Relaxed point defects in Hf3TiO8 (P-1)

Each is one defect in a periodic cell, named by the atoms that it adds and removes. Nearby atoms may have rearranged, and its site needn't be the most stable one. Unless it was free, the lattice is the bulk crystal's, which may come from another functional.

N in place of one O atom (Hf48NO127Ti16, charge -1), relaxed in r2SCAN:
192
Lattice="-8.3713 -10.4177 0.0014 -9.9486 0.1095 -10.1925 10.2267 0.1878 -10.21" pbc="T T T"
O -7.885 -10.015 -19.177
O -3.701 -4.806 -19.163
O -6.036 -5.763 -18.701
O -1.856 -0.547 -18.716
Hf -9.413 -9.087 -18.06
Hf -5.237 -3.88 -18.06
Ti -7.567 -6.04 -17.605
Ti -2.528 -6.017 -17.623
Ti 1.652 -0.808 -17.607
O -6.069 -9.459 -16.942
O -1.887 -4.237 -16.95
O -8.858 -7.753 -16.577
O -3.816 -7.741 -16.572
O -4.134 -5.143 -16.566
O -4.682 -2.551 -16.571
O 0.385 -2.527 -16.581
O 0.045 0.052 -16.611
O -1.502 -6.803 -16.256
O -2.368 -1.61 -16.265
O -6.542 -6.807 -16.249
O 2.685 -1.596 -16.245
Hf -7.338 -8.722 -15.48
Hf -2.282 -8.68 -15.505
Hf -3.137 -3.483 -15.503
Hf 1.904 -3.477 -15.506
Hf -9.874 -6.503 -15.096
Hf -4.826 -6.482 -15.102
Hf -5.687 -1.292 -15.099
Hf -0.628 -1.251 -15.085
O -10.648 -8.364 -14.364
O -5.593 -8.36 -14.35
O -6.47 -3.172 -14.353
O -1.424 -3.151 -14.351
O -13.077 -10.054 -14.034
N -8.045 -10.042 -14.017
O -2.963 -10.019 -14.044
O -8.331 -7.409 -14.04
O -3.282 -7.421 -14.034
O -8.878 -4.837 -14.031
O -3.823 -4.828 -14.041
O 1.226 -4.828 -14.05
O 0.892 -2.268 -14.018
O -4.168 -2.244 -14.024
O -11.124 -5.744 -13.653
O -6.069 -5.73 -13.651
O -1.027 -5.713 -13.663
O -6.944 -0.548 -13.655
O -1.962 -0.534 -13.705
O 3.168 -0.517 -13.645
Ti -14.662 -9.189 -12.977
Ti -9.535 -9.204 -13.049
Ti -4.584 -9.152 -12.982
Ti -5.431 -3.949 -12.99
Ti -0.385 -3.928 -12.999
Hf 1.426 -0.866 -12.573
Hf 6.502 -0.862 -12.551
Hf -7.771 -6.109 -12.536
Hf -2.723 -6.089 -12.547
Hf 2.318 -6.074 -12.549
Hf -3.586 -0.888 -12.531
O -11.164 -9.474 -11.876
O -6.094 -9.418 -11.885
O -1.063 -9.396 -11.91
O -6.968 -4.223 -11.9
O -1.92 -4.211 -11.905
O 3.122 -4.189 -11.913
O -13.973 -7.829 -11.558
O -8.908 -7.797 -11.56
O -3.882 -7.789 -11.563
O 1.156 -7.766 -11.572
O -9.795 -2.617 -11.56
O -4.752 -2.605 -11.555
O 0.286 -2.578 -11.563
O 5.34 -2.562 -11.575
O 0.787 -5.141 -11.451
O -9.308 -5.176 -11.438
O -4.256 -5.164 -11.443
O -5.153 0.021 -11.439
O -0.077 0.045 -11.399
O 4.977 0.064 -11.447
O -11.67 -6.872 -11.058
O -6.618 -6.847 -11.058
O -1.583 -6.83 -11.066
O 3.461 -6.811 -11.069
O -7.496 -1.662 -11.054
O -2.443 -1.658 -11.059
O 2.593 -1.62 -11.057
O 7.643 -1.605 -11.075
Hf -12.401 -8.783 -10.442
Hf -7.377 -8.747 -10.415
Hf -2.331 -8.728 -10.423
Hf 2.708 -8.706 -10.431
Hf -8.24 -3.557 -10.417
Hf -3.19 -3.541 -10.426
Hf 1.85 -3.508 -10.432
Hf 6.892 -3.497 -10.428
Hf -14.99 -6.625 -9.97
Hf -9.946 -6.606 -9.985
Hf -4.903 -6.583 -9.984
Hf 0.139 -6.558 -9.988
Hf -10.811 -1.409 -9.976
Hf -5.771 -1.392 -9.978
Hf -0.722 -1.374 -9.978
Hf 4.31 -1.352 -9.994
O -0.609 -8.454 -9.352
O 3.572 -3.251 -9.351
O -15.746 -8.518 -9.335
O -10.698 -8.49 -9.327
O -5.653 -8.474 -9.333
O -11.561 -3.305 -9.334
O -6.519 -3.291 -9.337
O -1.474 -3.273 -9.337
O -13.066 -10.188 -8.959
O -2.989 -10.143 -8.969
O -8.883 -4.978 -8.958
O -3.842 -4.958 -8.961
O 1.2 -4.934 -8.972
O -8.02 -10.164 -8.937
O -13.447 -7.556 -8.824
O -8.393 -7.538 -8.832
O -3.348 -7.52 -8.838
O 1.692 -7.498 -8.85
O -9.261 -2.351 -8.838
O -4.215 -2.333 -8.835
O 0.83 -2.312 -8.837
O 5.872 -2.292 -8.849
O -11.221 -5.929 -8.498
O -6.175 -5.912 -8.498
O -1.133 -5.893 -8.504
O -7.036 -0.724 -8.495
O -1.994 -0.7 -8.498
O 3.053 -0.684 -8.497
Hf -14.605 -9.261 -7.856
Hf -9.56 -9.235 -7.854
Hf -4.51 -9.219 -7.856
Hf -10.418 -4.046 -7.855
Hf -5.373 -4.028 -7.861
Hf -0.327 -4.011 -7.864
Ti -7.707 -6.182 -7.416
Ti -2.668 -6.164 -7.418
Ti -3.528 -0.972 -7.417
Ti 1.516 -0.951 -7.418
Ti 6.569 -0.933 -7.423
O -1.171 -9.57 -6.763
O 3.012 -4.361 -6.757
O -11.256 -9.616 -6.739
O -6.21 -9.595 -6.742
O -7.07 -4.408 -6.747
O -2.029 -4.385 -6.749
O -8.995 -7.905 -6.367
O -3.952 -7.887 -6.37
O -9.319 -5.314 -6.364
O -4.277 -5.292 -6.365
O 0.768 -5.271 -6.37
O -4.811 -2.696 -6.371
O 0.226 -2.676 -6.374
O -5.133 -0.105 -6.361
O -0.091 -0.082 -6.359
O 4.959 -0.067 -6.368
O -1.649 -6.944 -6.056
O -6.686 -6.969 -6.047
O -2.503 -1.76 -6.049
O 2.536 -1.74 -6.05
Hf -7.46 -8.85 -5.298
Hf -2.403 -8.832 -5.294
Hf -3.277 -3.64 -5.302
Hf 1.763 -3.622 -5.306
Hf -10.008 -6.651 -4.898
Hf -4.962 -6.632 -4.902
Hf -5.823 -1.439 -4.894
Hf -0.781 -1.42 -4.902
O -10.783 -8.529 -4.151
O -5.742 -8.508 -4.151
O -6.591 -3.327 -4.156
O -1.56 -3.296 -4.154
O -8.152 -10.187 -3.837
O -8.473 -7.6 -3.824
O -3.431 -7.571 -3.83
O -3.964 -4.978 -3.839
O -4.285 -2.385 -3.828
O 0.75 -2.363 -3.832
O -6.21 -5.886 -3.452
O -2.028 -0.672 -3.456
Ti -9.756 -9.313 -2.785
Ti -5.572 -4.106 -2.787
Ti -0.532 -4.084 -2.789
Hf -2.865 -6.242 -2.341
Hf 1.315 -1.032 -2.345
O -6.256 -9.567 -1.705
O -2.065 -4.357 -1.701
O -4.399 -5.313 -1.24
O -0.221 -0.101 -1.25

N in place of one O atom (Hf48NO127Ti16, charge +1), relaxed in r2SCAN:
192
Lattice="-8.3713 -10.4177 0.0014 -9.9486 0.1095 -10.1925 10.2267 0.1878 -10.21" pbc="T T T"
O -7.892 -10.014 -19.174
O -3.702 -4.811 -19.159
O -6.035 -5.763 -18.696
O -1.858 -0.554 -18.704
Hf -9.435 -9.091 -18.073
Hf -5.229 -3.877 -18.058
Ti -2.544 -6.028 -17.601
Ti 1.689 -0.802 -17.649
O -6.075 -9.438 -16.948
O -1.886 -4.252 -16.938
O -3.823 -7.729 -16.574
O -4.145 -5.152 -16.559
O 0.423 -2.607 -16.617
O -4.666 -2.544 -16.567
O 0.085 0.03 -16.61
O -8.897 -7.795 -16.541
O -1.507 -6.815 -16.254
O -2.352 -1.622 -16.261
O 2.678 -1.607 -16.27
O -6.59 -6.849 -16.246
Hf -7.36 -8.707 -15.53
Hf -2.293 -8.686 -15.491
Hf -3.148 -3.501 -15.497
Hf 1.953 -3.523 -15.499
Hf -0.568 -1.427 -15.294
Hf -9.878 -6.48 -15.102
Hf -4.854 -6.491 -15.104
Hf -5.66 -1.281 -15.092
O -1.429 -3.148 -14.358
O -5.669 -8.368 -14.345
O -10.684 -8.338 -14.323
O -6.412 -3.161 -14.336
O 0.917 -2.264 -14.056
O -13.014 -10.049 -14.021
O -3.005 -10.024 -14.034
O -8.362 -7.449 -13.98
O -3.322 -7.419 -14.043
O -8.86 -4.844 -14.032
O -3.847 -4.821 -14.034
O 1.221 -4.839 -14.044
O -4.054 -2.164 -14.04
N -8.332 -10.107 -13.928
O -11.115 -5.741 -13.65
O -6.09 -5.734 -13.653
O -1.041 -5.713 -13.673
O 3.085 -0.505 -13.685
O -6.907 -0.534 -13.642
O -1.275 -0.4 -13.634
Ti -4.626 -9.167 -12.983
Ti -10.476 -3.97 -12.974
Ti -5.436 -3.981 -12.968
Ti -0.387 -3.949 -12.996
Ti -9.595 -8.933 -12.927
Hf -2.731 -6.097 -12.551
Hf -7.762 -6.09 -12.513
Hf 2.315 -6.08 -12.545
Hf -3.658 -0.895 -12.476
Hf 1.404 -0.921 -12.52
Hf 6.496 -0.862 -12.548
O -11.167 -9.486 -11.928
O -6.135 -9.436 -11.901
O -1.071 -9.402 -11.903
O -6.959 -4.23 -11.879
O -1.918 -4.218 -11.909
O 3.121 -4.194 -11.909
O -3.895 -7.792 -11.569
O 1.154 -7.769 -11.558
O -9.79 -2.611 -11.557
O -4.742 -2.582 -11.57
O 0.295 -2.583 -11.571
O 5.34 -2.567 -11.569
O -13.963 -7.837 -11.549
O -8.926 -7.771 -11.505
O -9.305 -5.168 -11.429
O -4.261 -5.157 -11.444
O 0.779 -5.143 -11.449
O -5.128 0.005 -11.422
O 4.953 0.06 -11.443
O -0.04 0.053 -11.324
O -11.649 -6.889 -11.073
O -6.621 -6.864 -11.054
O -1.593 -6.834 -11.069
O 3.459 -6.809 -11.061
O -7.482 -1.664 -11.052
O -2.414 -1.648 -11.106
O 2.597 -1.632 -11.058
O 7.638 -1.606 -11.068
Hf -12.402 -8.768 -10.414
Hf -7.362 -8.762 -10.365
Hf -2.345 -8.729 -10.428
Hf 2.709 -8.706 -10.426
Hf -8.245 -3.546 -10.405
Hf -3.175 -3.54 -10.426
Hf 1.853 -3.522 -10.424
Hf 6.894 -3.502 -10.429
Hf -14.99 -6.625 -9.975
Hf -9.949 -6.595 -9.958
Hf -4.895 -6.588 -9.985
Hf 0.13 -6.563 -9.99
Hf -10.809 -1.411 -9.984
Hf -5.77 -1.406 -9.956
Hf 4.313 -1.358 -9.986
Hf -0.717 -1.369 -9.95
O -0.619 -8.456 -9.351
O -15.744 -8.512 -9.328
O -10.687 -8.502 -9.338
O -5.637 -8.492 -9.338
O -11.557 -3.31 -9.335
O -6.519 -3.286 -9.323
O -1.47 -3.274 -9.342
O 3.576 -3.258 -9.345
O -13.066 -10.185 -8.955
O -2.971 -10.156 -8.953
O -8.881 -4.983 -8.957
O -3.825 -4.962 -8.967
O 1.21 -4.941 -8.964
O -8.006 -10.169 -8.881
O -13.435 -7.563 -8.828
O -8.393 -7.544 -8.819
O -3.349 -7.526 -8.837
O 1.682 -7.498 -8.828
O -9.254 -2.345 -8.843
O -4.204 -2.337 -8.845
O 0.833 -2.318 -8.836
O 5.875 -2.292 -8.843
O -11.232 -5.945 -8.495
O -6.164 -5.919 -8.504
O -1.131 -5.89 -8.502
O -7.028 -0.704 -8.503
O -2.001 -0.703 -8.497
O 3.057 -0.69 -8.491
Hf -14.593 -9.243 -7.855
Hf -10.427 -4.09 -7.879
Hf -5.355 -4.036 -7.861
Hf -0.326 -4.009 -7.856
Hf -9.567 -9.246 -7.833
Hf -4.509 -9.225 -7.847
Ti -7.694 -6.198 -7.411
Ti -2.666 -6.157 -7.422
Ti 2.377 -6.125 -7.445
Ti -3.531 -0.98 -7.397
Ti 1.521 -0.955 -7.405
Ti 6.546 -0.924 -7.446
O -11.267 -9.626 -6.728
O -6.202 -9.604 -6.729
O -1.17 -9.579 -6.748
O -7.041 -4.428 -6.742
O -2.023 -4.382 -6.745
O 3.031 -4.371 -6.741
O -9.001 -7.928 -6.351
O -3.953 -7.879 -6.371
O -9.295 -5.347 -6.363
O -4.271 -5.285 -6.364
O 0.778 -5.273 -6.372
O -4.805 -2.683 -6.379
O 0.249 -2.681 -6.366
O -5.145 -0.101 -6.356
O 4.959 -0.058 -6.363
O -0.089 -0.091 -6.342
O -1.643 -6.938 -6.05
O -6.685 -6.983 -6.045
O -2.492 -1.762 -6.044
O 2.56 -1.74 -6.033
Hf -7.463 -8.862 -5.29
Hf -2.416 -8.811 -5.303
Hf -3.275 -3.633 -5.297
Hf 1.786 -3.614 -5.297
Hf -10.008 -6.668 -4.896
Hf -4.965 -6.623 -4.903
Hf -5.839 -1.439 -4.894
Hf -0.773 -1.426 -4.888
O -6.579 -3.329 -4.154
O -10.802 -8.531 -4.137
O -5.742 -8.505 -4.148
O -1.553 -3.297 -4.145
O -8.146 -10.196 -3.824
O -8.481 -7.614 -3.813
O -3.443 -7.569 -3.826
O -3.963 -4.975 -3.834
O -4.29 -2.376 -3.83
O 0.771 -2.368 -3.823
O -6.215 -5.886 -3.454
O -2.033 -0.67 -3.453
Ti -9.76 -9.319 -2.779
Ti -4.724 -9.276 -2.791
Ti -5.565 -4.113 -2.774
Hf -2.862 -6.24 -2.343
Hf 1.33 -1.027 -2.343
O -6.243 -9.558 -1.699
O -2.059 -4.361 -1.695
O -4.396 -5.318 -1.242
O -0.21 -0.101 -1.247

Cr in place of one Hf atom (CrHf23O64Ti8, charge +2), loosely relaxed in r2SCAN:
96
Lattice="1.7164 -10.3785 -0.0074 -9.2295 -5.2284 0.0051 0.9972 -5.0406 -10.205" pbc="T T T"
Hf -3.212 -16.944 -9.984
Hf -4.018 -11.769 -9.961
Hf 0.98 -11.821 -9.966
Hf 0.155 -6.649 -10.022
O -4.843 -13.614 -9.382
O -5.655 -8.479 -9.371
O 0.228 -13.666 -9.314
O -0.664 -8.451 -9.282
O -8.091 -10.184 -9.062
O -7.192 -15.398 -8.97
O -2.133 -15.327 -8.958
O -2.99 -10.162 -8.968
O -7.518 -12.765 -8.869
O -2.527 -12.704 -8.851
O -6.678 -17.949 -8.793
O -3.378 -7.518 -8.841
O -5.379 -11.078 -8.608
O -4.481 -16.266 -8.517
O -0.285 -11.11 -8.489
O -1.136 -5.886 -8.519
Hf -3.66 -14.38 -7.873
Hf 1.415 -14.389 -7.852
Hf -4.523 -9.227 -7.878
Hf 0.513 -9.221 -7.849
Ti -2.644 -6.136 -7.457
Ti -5.995 -16.547 -7.41
Ti -6.875 -11.43 -7.436
Ti -1.788 -11.372 -7.373
O -5.343 -14.771 -6.756
O -6.211 -9.615 -6.771
O -0.258 -14.762 -6.717
O -1.164 -9.606 -6.722
O -2.541 -15.637 -6.368
O -3.007 -13.05 -6.38
O -3.431 -10.475 -6.386
O 1.649 -10.465 -6.378
O -4.003 -7.892 -6.365
O 1.103 -7.842 -6.412
O 0.803 -5.294 -6.412
O 1.979 -13.08 -6.243
O -5.79 -12.149 -6.108
O -1.667 -6.958 -6.076
O -4.976 -17.33 -6.015
O -0.73 -12.121 -5.985
Hf -6.596 -13.998 -5.324
Hf -1.476 -13.999 -5.294
Hf -7.382 -8.888 -5.33
Hf -2.442 -8.822 -5.315
Hf -4.944 -6.627 -4.953
Hf -4.089 -11.807 -4.916
Hf 0.035 -6.554 -4.919
Hf 0.976 -11.734 -4.836
O -4.867 -13.664 -4.162
O -0.725 -8.443 -4.178
O -5.765 -8.451 -4.117
O -1.424 -3.232 -4.046
O -7.344 -15.242 -3.874
O -7.649 -12.698 -3.878
O -2.566 -12.785 -3.802
O -3.102 -10.171 -3.847
O -8.202 -10.078 -3.839
O -3.453 -7.575 -3.841
O -3.994 -4.968 -3.831
O -5.372 -11.033 -3.512
O -0.321 -11.002 -3.465
O -8.305 -7.211 -3.467
O -1.217 -5.892 -3.44
O -6.265 -5.787 -3.418
Ti 0.309 -9.223 -2.875
Ti -3.724 -14.363 -2.832
Ti -4.729 -9.291 -2.789
Ti -0.583 -4.184 -2.642
Hf -7.027 -11.47 -2.367
Hf -1.993 -11.403 -2.332
Hf -2.909 -6.288 -2.319
Cr -7.649 -6.112 -2.336
O -5.376 -14.771 -1.792
O -6.255 -9.587 -1.695
O -1.177 -9.566 -1.682
O -2.153 -4.436 -1.653
O -7.372 -15.949 -1.372
O -3.178 -13.123 -1.37
O 1.048 -8.059 -1.377
O -4.053 -7.943 -1.361
O 0.66 -5.437 -1.253
O -4.485 -5.322 -1.251
O -3.543 -10.506 -1.243
O 0.028 -3.01 -1.213
O -6.852 -6.988 -1.147
O -5.903 -12.23 -0.893
O -0.849 -12.201 -0.885
O -1.733 -7.018 -0.857
Hf -6.627 -14.131 -0.24
Hf -7.57 -9.022 -0.216
Hf -2.468 -8.898 -0.225
Hf -3.363 -3.694 -0.185

Cr in place of one Hf atom (CrHf23O64Ti8, charge -2, atomic moments summing to 3.6 μB), loosely relaxed in r2SCAN:
96
Lattice="1.7164 -10.3785 -0.0074 -9.2295 -5.2284 0.0051 0.9972 -5.0406 -10.205" pbc="T T T"
Hf -3.2 -16.948 -9.986
Hf -4.057 -11.752 -9.959
Hf 1.007 -11.758 -9.987
Hf 0.149 -6.558 -9.993
O -4.811 -13.647 -9.328
O 0.253 -13.64 -9.332
O -5.671 -8.464 -9.343
O -0.628 -8.445 -9.331
O -7.176 -15.353 -8.989
O -2.121 -15.318 -8.968
O -8.025 -10.156 -9.013
O -3.006 -10.124 -8.953
O -6.677 -17.931 -8.852
O -2.5 -12.702 -8.854
O -7.564 -12.737 -8.834
O -3.37 -7.507 -8.835
O -1.162 -5.874 -8.551
O -4.444 -16.286 -8.516
O -5.335 -11.07 -8.486
O -0.283 -11.074 -8.525
Hf -3.672 -14.42 -7.863
Hf 0.536 -9.209 -7.87
Hf 1.447 -14.392 -7.837
Hf -4.581 -9.216 -7.833
Ti -2.654 -6.145 -7.451
Ti -6.013 -16.603 -7.4
Ti -1.819 -11.35 -7.421
Ti -6.894 -11.317 -7.349
O -0.3 -14.754 -6.767
O -1.174 -9.58 -6.756
O -5.34 -14.79 -6.732
O -6.304 -9.581 -6.694
O 0.662 -5.464 -6.549
O -2.551 -15.666 -6.37
O -3.088 -13.07 -6.384
O -3.431 -10.482 -6.362
O 1.625 -10.501 -6.384
O -3.979 -7.904 -6.351
O 2.009 -13.108 -6.341
O 1.098 -7.947 -6.345
O -0.772 -12.144 -6.059
O -1.665 -6.953 -6.068
O -4.954 -17.351 -6.011
O -5.84 -12.16 -6.023
Hf -6.583 -14.065 -5.306
Hf -1.546 -14.014 -5.319
Hf -2.416 -8.831 -5.311
Cr -7.353 -8.621 -5.196
Hf -4.115 -11.82 -4.898
Hf 0.969 -11.843 -4.921
Hf -4.946 -6.627 -4.893
Hf 0.094 -6.605 -4.941
O -4.866 -13.698 -4.16
O -0.697 -8.491 -4.181
O -1.549 -3.302 -4.171
O -5.713 -8.506 -4.141
O -7.266 -15.407 -3.857
O -8.14 -10.184 -3.939
O -7.616 -12.804 -3.819
O -2.564 -12.76 -3.835
O -3.092 -10.17 -3.844
O -8.439 -7.621 -3.801
O -3.41 -7.571 -3.82
O -3.944 -4.976 -3.84
O -0.298 -11.059 -3.477
O -1.155 -5.871 -3.475
O -5.338 -11.075 -3.442
O -6.195 -5.889 -3.443
Ti -3.828 -14.48 -2.786
Ti -4.707 -9.283 -2.784
Ti 0.342 -9.276 -2.814
Ti -0.456 -4.103 -2.846
Hf -7.06 -11.427 -2.376
Hf -1.994 -11.422 -2.353
Hf -7.898 -6.255 -2.335
Hf -2.844 -6.221 -2.337
O -5.388 -14.753 -1.703
O -6.256 -9.555 -1.696
O -1.199 -9.545 -1.71
O -2.05 -4.364 -1.702
O -3.162 -13.119 -1.36
O 1.014 -7.9 -1.363
O 0.168 -2.71 -1.355
O 1.498 -10.474 -1.277
O -4.019 -7.927 -1.349
O 0.644 -5.281 -1.272
O -3.525 -10.499 -1.237
O -4.395 -5.313 -1.232
O -5.911 -12.178 -0.887
O -0.856 -12.175 -0.879
O -1.707 -6.987 -0.868
O -6.764 -6.988 -0.846
Hf -6.667 -14.076 -0.247
Hf -7.525 -8.886 -0.216
Hf -2.458 -8.872 -0.218
Hf -3.323 -3.689 -0.231

Cr in place of one Hf atom (CrHf23O64Ti8, charge +1, atomic moments summing to 0.9 μB), loosely relaxed in r2SCAN:
96
Lattice="1.7164 -10.3785 -0.0074 -9.2295 -5.2284 0.0051 0.9972 -5.0406 -10.205" pbc="T T T"
Hf -3.177 -16.953 -10
Hf 1.027 -11.747 -10.004
Hf 0.152 -6.545 -10.018
Hf -4.066 -11.721 -9.943
O -4.8 -13.616 -9.336
O 0.294 -13.616 -9.335
O -5.698 -8.414 -9.3
O -0.627 -8.432 -9.324
O -7.173 -15.338 -9.035
O -2.1 -15.306 -9.018
O -8.016 -10.147 -9.028
O -3.057 -10.088 -8.956
O -7.552 -12.737 -8.822
O -2.486 -12.674 -8.836
O -3.383 -7.497 -8.789
O -6.682 -17.893 -8.73
O -4.434 -16.218 -8.564
O -1.169 -5.835 -8.589
O -0.285 -11.078 -8.533
O -5.381 -11.04 -8.446
Hf -3.622 -14.367 -7.89
Hf 0.522 -9.239 -7.889
Hf 1.471 -14.416 -7.841
Hf -4.597 -9.217 -7.827
Ti -5.923 -16.513 -7.467
Ti -2.628 -6.101 -7.492
Ti -6.954 -11.466 -7.384
Ti -1.784 -11.372 -7.392
O -5.316 -14.751 -6.77
O -0.273 -14.751 -6.767
O -1.165 -9.611 -6.739
O -6.446 -9.566 -6.57
O 0.62 -5.6 -6.648
O -2.55 -15.674 -6.406
O -3.051 -13.064 -6.377
O 1.694 -10.6 -6.416
O -3.426 -10.504 -6.372
O -4.091 -7.999 -6.268
O 1.113 -8.012 -6.347
O -4.996 -17.337 -6.087
O 2.101 -13.357 -6.128
O -0.711 -12.174 -6.078
O -1.727 -6.98 -6.08
O -5.853 -12.168 -6.023
Hf -6.566 -14.086 -5.306
Hf -1.533 -14.031 -5.318
Hf -2.445 -8.856 -5.324
Cr -7.337 -8.764 -5.204
Hf 0.067 -6.65 -4.987
Hf 0.995 -11.855 -4.886
Hf -4.109 -11.828 -4.912
Hf -4.982 -6.609 -4.94
O -5.967 -8.463 -4.225
O -0.729 -8.486 -4.167
O -4.869 -13.692 -4.144
O -8.055 -10.141 -4.141
O -1.563 -3.293 -4.138
O -7.265 -15.401 -3.863
O -3.928 -5.009 -3.861
O -7.643 -12.802 -3.815
O -2.563 -12.791 -3.827
O -3.066 -10.193 -3.849
O -3.564 -7.653 -3.766
O -8.455 -7.646 -3.747
O -0.281 -11.051 -3.482
O -5.316 -11.021 -3.465
O -6.202 -5.863 -3.463
O -1.102 -5.847 -3.48
Ti -3.826 -14.477 -2.792
Ti 0.343 -9.257 -2.818
Ti -0.509 -4.073 -2.801
Ti -4.578 -9.328 -2.665
Hf -7.014 -11.434 -2.391
Hf -1.965 -11.432 -2.377
Hf -2.849 -6.235 -2.355
Hf -7.891 -6.25 -2.334
O -5.355 -14.738 -1.691
O -6.209 -9.51 -1.749
O -1.187 -9.54 -1.718
O -2.036 -4.343 -1.714
O 0.69 -5.254 -1.355
O -3.161 -13.103 -1.348
O 1.51 -10.46 -1.292
O -3.561 -10.448 -1.308
O -3.996 -7.915 -1.311
O 1.035 -7.894 -1.344
O 0.164 -2.703 -1.323
O -4.361 -5.306 -1.248
O -5.9 -12.157 -0.893
O -0.864 -12.166 -0.873
O -1.682 -6.957 -0.882
O -6.761 -6.964 -0.838
Hf -6.65 -14.076 -0.25
Hf -7.498 -8.871 -0.24
Hf -2.406 -8.834 -0.208
Hf -3.326 -3.68 -0.207
